Relaxed structures: RaB2PbO6

One point defect at a time was put into RaB2PbO6: B vacancy; F interstitial; Cu interstitial. The perfect cell has 30 atoms. Its lattice was held, and the atoms relaxed.

RaB2PbO6 (R-3), relaxed in r2SCAN:
{"group": "R-3", "cell": {"a": 5.151, "c": 18.6}, "sites": [["B", "6c", 0, 0, 0.2311], ["O", "18f", 0.0441, 0.6147, 0.9021], ["Pb", "3b", 0, 0, 0.5], ["Ra", "3a", 0, 0, 0]]}

RaB2PbO6 (R-3), relaxed in PBEsol:
{"group": "R-3", "cell": {"a": 5.143, "c": 18.522}, "sites": [["B", "6c", 0, 0, 0.2314], ["O", "18f", 0.0452, 0.6212, 0.9025], ["Pb", "3b", 0, 0, 0.5], ["Ra", "3a", 0, 0, 0]]}

A neutral B vacancy in RaB2PbO6 (R-3), 30-atom cell, spin-polarized, relaxed in r2SCAN:
29
Lattice="2.5753 -1.4868 -6.2 5.1505 -2.9737 6.2 -7.7258 -4.4605 0" pbc="T T T"
O -2.872 -5.801 -4.494
B -2.562 -4.455 -4.373
O -1.236 -4.056 -4.448
O 1.753 -3.339 -4.265
Pb 0.015 -2.931 -3.017
O -1.347 -6.109 -1.896
B 0.019 -5.913 -1.882
O -4.624 -4.686 -1.926
B 2.592 -1.503 -1.884
O 0.513 -4.633 -1.774
O -1.757 -2.596 -1.825
O 3.48 -2.558 -1.819
O 1.246 -1.716 -1.691
Ra -0.068 -8.837 0.086
Ra -2.642 -4.576 0.059
Ra 2.702 -4.444 0.07
O -1.439 -6.907 1.658
O -3.603 -6.718 1.679
O 1.582 -6.483 1.724
O 5.028 -4.222 1.729
O -0.56 -4.223 1.875
O 1.358 -2.808 1.886
B -0.009 -2.963 1.967
Pb -0.058 -5.954 3.101
Pb 2.611 -1.523 3.115
B 2.537 -4.49 4.322
O -1.713 -5.507 4.428
O 1.179 -4.707 4.359
O 3.026 -3.207 4.444

A neutral B vacancy in RaB2PbO6 (R-3), 30-atom cell, spin-polarized, relaxed in PBEsol:
29
Lattice="2.5715 -1.4846 -6.1742 5.1429 -2.9693 6.1742 -7.7144 -4.4539 0" pbc="T T T"
O -2.887 -5.793 -4.504
B -2.557 -4.448 -4.373
O -1.221 -4.072 -4.447
O 1.784 -3.302 -4.24
Pb 0.016 -2.921 -2.996
O -1.355 -6.061 -1.888
B 0.02 -5.898 -1.866
O -4.573 -4.688 -1.928
B 2.593 -1.499 -1.869
O -1.783 -2.626 -1.805
O 3.463 -2.575 -1.797
O 0.544 -4.625 -1.746
O 1.24 -1.676 -1.668
Ra -0.079 -8.81 0.093
Ra -2.65 -4.585 0.06
Ra 2.721 -4.439 0.076
O -1.45 -6.903 1.637
O -3.588 -6.714 1.66
O 1.594 -6.452 1.693
O 5.019 -4.211 1.715
O -0.605 -4.202 1.868
O 1.363 -2.847 1.872
B -0.011 -2.958 1.958
Pb -0.065 -5.946 3.083
Pb 2.61 -1.526 3.098
O 1.159 -4.676 4.348
B 2.527 -4.492 4.312
O -1.734 -5.518 4.419
O 3.047 -3.217 4.436

A neutral F interstitial in RaB2PbO6 (R-3), 30-atom cell, spin-polarized, relaxed in r2SCAN:
31
Lattice="2.5753 -1.4868 -6.2 5.1505 -2.9737 6.2 -7.7258 -4.4605 0" pbc="T T T"
O -3.054 -5.768 -4.359
O -1.224 -4.23 -4.414
B -2.578 -4.47 -4.317
O 1.817 -3.304 -4.189
Pb 0.03 -3.003 -3.101
Pb 5.099 -2.996 -3.057
O -1.767 -2.595 -2.023
O 1.222 -1.558 -1.995
B -0.012 -6.011 -1.939
B -5.144 -5.876 -1.945
O 0.476 -4.736 -1.879
O -4.613 -4.603 -1.881
O -1.376 -6.216 -1.842
O 3.442 -2.471 -1.735
Ra -2.519 -4.441 -0.04
Ra 2.529 -4.435 -0.02
Ra -0.008 -0.033 0.004
F 0.05 -2.913 0.143
O -1.246 -7.101 1.722
O 4.761 -4.273 1.719
B 0.016 -2.975 1.69
B -2.574 -7.425 1.829
O -3.505 -6.418 1.79
O 1.671 -6.402 1.766
O -0.6 -4.244 1.939
O 1.404 -2.924 2.051
Pb 0.017 -5.895 3.1
O -1.732 -5.595 4.349
B 2.561 -4.472 4.275
O 3.067 -3.201 4.409
O 1.219 -4.716 4.468

A neutral F interstitial in RaB2PbO6 (R-3), 30-atom cell, spin-polarized, relaxed in PBEsol:
31
Lattice="2.5715 -1.4846 -6.1742 5.1429 -2.9693 6.1742 -7.7144 -4.4539 0" pbc="T T T"
O -1.212 -4.251 -4.402
O -3.085 -5.753 -4.345
B -2.575 -4.464 -4.305
O 1.831 -3.28 -4.177
Pb 0.03 -2.984 -3.094
Pb 5.101 -2.999 -3.05
O -1.794 -2.624 -2.01
O 1.218 -1.531 -1.976
B -0.01 -5.994 -1.926
B -5.131 -5.87 -1.933
O 0.511 -4.726 -1.872
O -4.579 -4.603 -1.862
O -1.381 -6.174 -1.826
O 3.428 -2.488 -1.717
Ra -2.515 -4.443 -0.031
Ra 2.527 -4.423 -0.012
Ra -0.016 -0.033 0.011
F 0.057 -2.906 0.129
O -1.227 -7.12 1.709
O 1.687 -6.371 1.749
O 4.714 -4.263 1.709
B 0.017 -2.972 1.669
B -2.57 -7.413 1.824
O -3.477 -6.375 1.782
O -0.622 -4.236 1.913
O 1.408 -2.943 2.035
Pb 0.005 -5.891 3.081
O -1.748 -5.601 4.346
B 2.552 -4.472 4.259
O 3.085 -3.209 4.397
O 1.202 -4.689 4.457

A neutral Cu interstitial in RaB2PbO6 (R-3), 30-atom cell, relaxed in r2SCAN:
31
Lattice="2.5753 -1.4868 -6.2 5.1505 -2.9737 6.2 -7.7258 -4.4605 0" pbc="T T T"
O -1.402 -4.201 -4.707
B -2.69 -4.501 -4.387
O -3.15 -5.795 -4.228
Pb 0.133 -2.961 -3.544
Pb 5.139 -2.993 -2.99
O -1.618 -2.585 -2
B -0.007 -5.869 -1.707
O -4.749 -4.634 -1.725
O 3.463 -2.517 -1.684
B 2.545 -1.479 -1.701
O -1.307 -6.312 -1.599
O 0.296 -4.538 -1.561
O 1.215 -1.743 -1.528
Cu -0.081 -2.909 -0.631
Ra 2.662 -4.675 -0.068
Ra 0.001 -8.573 -0.018
Ra -2.69 -4.521 -0.028
O -0.554 -2.121 1.015
O 1.51 -6.471 1.706
O 4.535 -4.044 1.653
B 0.166 -3.113 1.712
O -0.541 -4.271 1.914
B -2.631 -7.309 1.964
O -1.257 -7.244 2.014
O 1.483 -2.963 2.013
O -3.366 -6.152 2.066
Pb 0.002 -5.948 3.143
B 2.643 -4.523 4.264
O 1.302 -4.812 4.388
O -1.537 -5.279 4.514
O 3.06 -3.22 4.458

A neutral Cu interstitial in RaB2PbO6 (R-3), 30-atom cell, relaxed in PBEsol:
31
Lattice="2.5715 -1.4846 -6.1742 5.1429 -2.9693 6.1742 -7.7144 -4.4539 0" pbc="T T T"
O -1.386 -4.213 -4.696
B -2.683 -4.496 -4.378
O -3.171 -5.784 -4.22
Pb 0.124 -2.964 -3.516
Pb 5.133 -2.995 -2.984
O -1.629 -2.609 -1.983
B -0.004 -5.85 -1.686
O -4.726 -4.63 -1.707
O 3.435 -2.538 -1.68
B 2.534 -1.48 -1.707
O -1.309 -6.295 -1.575
O 1.188 -1.725 -1.557
O 0.306 -4.513 -1.545
Cu -0.094 -2.874 -0.603
Ra 2.645 -4.663 -0.068
Ra 0.014 -8.562 -0.027
Ra -2.675 -4.514 -0.031
O -0.563 -2.083 1.051
O 1.522 -6.447 1.682
O 4.512 -4.048 1.651
B 0.163 -3.11 1.696
B -2.619 -7.31 1.949
O -0.563 -4.265 1.893
O -1.24 -7.269 1.996
O -3.339 -6.139 2.043
O 1.493 -2.987 1.991
Pb 0.001 -5.937 3.126
B 2.644 -4.516 4.251
O 1.292 -4.772 4.373
O 3.093 -3.218 4.442
O -1.528 -5.267 4.521
